Relaxed surfaces of Zr3O2 (R-3c)

Miller indices refer to the conventional cell with roughly a = 5.6 Å, c = 16.1 Å. A slab's termination, or an adsorbate's site, needn't be the most stable one. Unless it was free, the lattice is the bulk crystal's, which may come from another functional.

A (11-23) slab (20 O and 30 Zr atoms), relaxed in r2SCAN:
50
Lattice="6.1993 0 0 2.5316 9.3679 0 0 0 27.318" pbc="T T F"
O 7.622 6.264 7.717
Zr 5.775 6.864 8.482
O 2.809 2.629 8.552
O 4.566 8.79 8.587
Zr 3.963 0.544 8.725
Zr 4.793 3.678 8.692
Zr 2.56 7.643 8.827
Zr 1.703 4.561 8.879
Zr 0.884 1.442 8.997
O 5.913 5.115 9.912
O 5.149 1.92 10.029
Zr 3.949 5.646 10.95
Zr 3.093 2.512 10.977
Zr 4.796 8.752 10.968
O 2.773 7.616 11.115
O 2.015 4.498 11.179
Zr 5.402 0.218 11.421
Zr 6.206 3.378 11.4
Zr 7.032 6.484 11.351
O 3.339 0.764 12.411
O 5.127 6.992 12.46
Zr 1.423 1.316 13.442
Zr 2.251 4.419 13.441
Zr 3.117 7.528 13.429
O 6.434 3.296 13.62
O 5.705 0.125 13.698
Zr 4.517 2.105 13.876
Zr 5.354 5.261 13.889
Zr 6.22 8.37 13.877
O 2.601 2.657 14.907
O 3.345 5.796 14.858
Zr 5.934 0.043 15.918
Zr 6.737 3.203 15.897
Zr 7.639 6.304 15.967
O 6.456 8.291 16.139
O 5.699 5.172 16.203
Zr 2.847 0.909 16.341
Zr 3.676 4.037 16.35
Zr 4.523 7.142 16.368
O 0.791 1.501 17.289
O 2.559 7.673 17.406
Zr 5.056 1.979 18.321
Zr 6.769 8.228 18.439
Zr 5.911 5.146 18.491
Zr 1.977 2.877 18.592
Zr 3.679 9.111 18.626
O 3.906 3.999 18.731
O 3.131 0.791 18.766
Zr 2.697 5.924 18.836
O 7.049 6.525 19.601

A (11-23) slab (20 O and 30 Zr atoms), relaxed in r2SCAN with the first 20 atoms held:
50
Lattice="6.1993 0 0 2.5316 9.3679 0 0 0 26.3861" pbc="T T F"
O 5.87 0.089 11.4
O 7.665 6.305 11.46
Zr 3.952 0.618 12.467
Zr 4.79 3.721 12.467
Zr 5.645 6.851 12.451
O 2.77 2.602 12.638
O 4.566 8.818 12.697
Zr 0.852 1.434 12.869
Zr 1.691 4.569 12.885
Zr 2.545 7.7 12.869
O 5.134 1.963 13.935
O 5.87 5.115 13.876
Zr 3.113 2.509 14.926
Zr 3.952 5.644 14.942
Zr 4.79 8.747 14.942
O 2.77 7.628 15.114
O 2.034 4.476 15.173
Zr 6.213 3.358 15.344
Zr 7.051 6.46 15.344
Zr 5.358 0.227 15.36
O 5.408 1.885 7.509
O 7.149 8.116 7.538
Zr 1.179 3.009 7.641
Zr 2.082 6.158 7.594
Zr 2.877 9.237 7.653
Zr 4.241 3.767 7.945
Zr 5.138 7.071 7.936
Zr 3.448 0.73 7.984
O 2.25 4.397 8.934
O 1.498 1.251 9
Zr 5.636 1.825 9.957
Zr 6.51 4.941 9.991
Zr 7.332 8.067 9.965
O 5.295 6.895 10.147
O 4.569 3.839 10.195
Zr 2.556 2.675 10.407
Zr 3.359 5.78 10.381
Zr 4.256 8.909 10.414
O 3.3 0.803 16.352
O 5.075 6.985 16.377
Zr 1.389 1.325 17.47
Zr 2.198 4.401 17.46
Zr 3.137 7.508 17.451
Zr 6.241 8.37 17.612
O 5.711 0.108 17.773
Zr 4.431 2.086 17.773
O 6.307 3.295 17.775
Zr 5.226 5.213 17.761
O 2.645 2.64 18.601
O 3.396 5.747 18.575

A (10-11) slab (12 O and 18 Zr atoms), relaxed in r2SCAN:
30
Lattice="5.6026 0 0 -2.8013 5.5303 0 0 0 28.1662" pbc="T T F"
Zr 3.837 2.71 7.702
O 0.025 1.664 7.979
Zr 1.7 0.379 8.376
O 2.792 4.399 8.64
Zr 0.939 3.31 9.064
Zr 4.657 0.767 9.792
O 0.002 5.111 10.143
Zr -1.853 3.775 10.609
O 0.012 2.466 11.022
Zr 1.865 1.263 11.369
Zr 0.919 4.268 12.149
O 2.798 3.063 12.513
Zr 4.659 1.736 12.924
O 2.8 0.418 13.325
Zr -1.879 4.741 13.711
Zr 1.879 2.208 14.455
O 0.002 1.001 14.841
Zr 0.944 5.213 15.242
O 2.804 3.886 15.653
Zr -0.919 2.681 16.017
Zr 0.937 0.156 16.797
O -0.012 4.483 17.144
Zr 1.853 3.174 17.557
O -0.002 1.838 18.023
Zr 3.747 0.652 18.375
Zr -0.939 3.64 19.102
O 2.81 2.551 19.526
Zr 1.101 1.04 19.79
O -0.025 5.285 20.187
Zr 1.766 4.239 20.465

A (0001) slab (12 O and 18 Zr atoms), relaxed in r2SCAN:
30
Lattice="5.6026 0 0 -2.8013 4.852 0 0 0 30.739" pbc="T T F"
O 0 0 7.784
Zr 0.899 1.57 8.797
Zr -1.891 3.288 8.797
Zr 0.992 4.845 8.797
O 0 3.235 10.064
O 2.801 1.617 10.152
Zr -0.926 1.629 11.398
Zr 1.854 3.236 11.398
Zr -0.928 4.839 11.398
O 0 0 12.656
O 0 3.235 12.793
Zr 0.927 1.608 14.048
Zr -1.872 3.245 14.048
Zr 0.945 4.851 14.048
O 2.801 1.617 15.312
O 0 0 15.427
Zr 1.874 0.009 16.691
Zr 4.658 1.618 16.691
Zr 1.872 3.225 16.691
O 0 3.235 17.946
O 2.801 1.617 18.083
Zr 0.928 1.63 19.341
Zr -1.854 3.234 19.341
Zr 0.926 4.841 19.341
O 0 0 20.587
O 0 3.235 20.675
Zr 1.902 0.047 21.942
Zr 4.611 1.624 21.942
Zr 1.891 3.181 21.942
O 2.801 1.617 22.955

A (10-10) slab (28 O and 42 Zr atoms), relaxed in r2SCAN:
70
Lattice="5.6026 0 0 0 15.8657 0 0 0 24.7248" pbc="T T F"
Zr 1.6 1.318 7.623
Zr 3.826 3.892 7.631
Zr 1.697 6.65 7.63
O 0.029 7.846 7.567
Zr 4.003 9.251 7.623
Zr 1.777 11.824 7.631
Zr 3.906 14.583 7.63
O 5.573 15.778 7.567
O 5.57 2.696 7.655
O 0.033 10.629 7.655
O 2.727 0.039 9.044
O 2.876 7.972 9.044
Zr 4.605 1.312 9.093
Zr 0.94 3.99 9.094
O 2.797 5.244 9.077
Zr 0.997 9.245 9.093
Zr 4.663 11.923 9.094
O 2.806 13.176 9.077
Zr 4.695 6.564 9.152
Zr 0.908 14.497 9.152
Zr 1.821 1.31 10.739
O 5.558 2.571 10.747
Zr 3.742 3.979 10.747
Zr 1.923 6.619 10.743
Zr 3.782 9.243 10.739
O 0.044 10.504 10.747
Zr 1.86 11.912 10.747
Zr 3.679 14.551 10.743
O 0.015 5.347 10.766
O 5.587 13.28 10.766
O 2.761 2.7 12.338
Zr 0.907 3.957 12.341
O 2.841 10.633 12.338
Zr 4.695 11.889 12.341
Zr 4.608 1.322 12.362
Zr 4.695 6.621 12.384
O 2.841 7.877 12.387
Zr 0.994 9.255 12.362
Zr 0.907 14.553 12.384
O 2.761 15.81 12.387
O 5.558 0.073 13.978
Zr 1.821 1.334 13.986
Zr 3.679 3.959 13.982
O 5.587 5.23 13.959
Zr 1.86 6.598 13.978
O 0.044 8.006 13.978
Zr 3.782 9.267 13.986
Zr 1.923 11.891 13.982
O 0.015 13.163 13.959
Zr 3.742 14.531 13.978
Zr 4.605 1.332 15.631
Zr 0.908 4.013 15.573
O 2.806 5.334 15.648
Zr 4.663 6.587 15.631
Zr 0.997 9.265 15.631
Zr 4.695 11.946 15.573
O 2.797 13.266 15.648
Zr 0.94 14.52 15.631
O 2.727 2.605 15.681
O 2.876 10.538 15.681
Zr 1.6 1.326 17.102
Zr 3.906 3.927 17.094
Zr 1.777 6.686 17.094
O 0.033 7.881 17.07
Zr 4.003 9.259 17.102
Zr 1.697 11.86 17.094
Zr 3.826 14.618 17.094
O 5.57 15.814 17.07
O 5.573 2.732 17.158
O 0.029 10.664 17.158
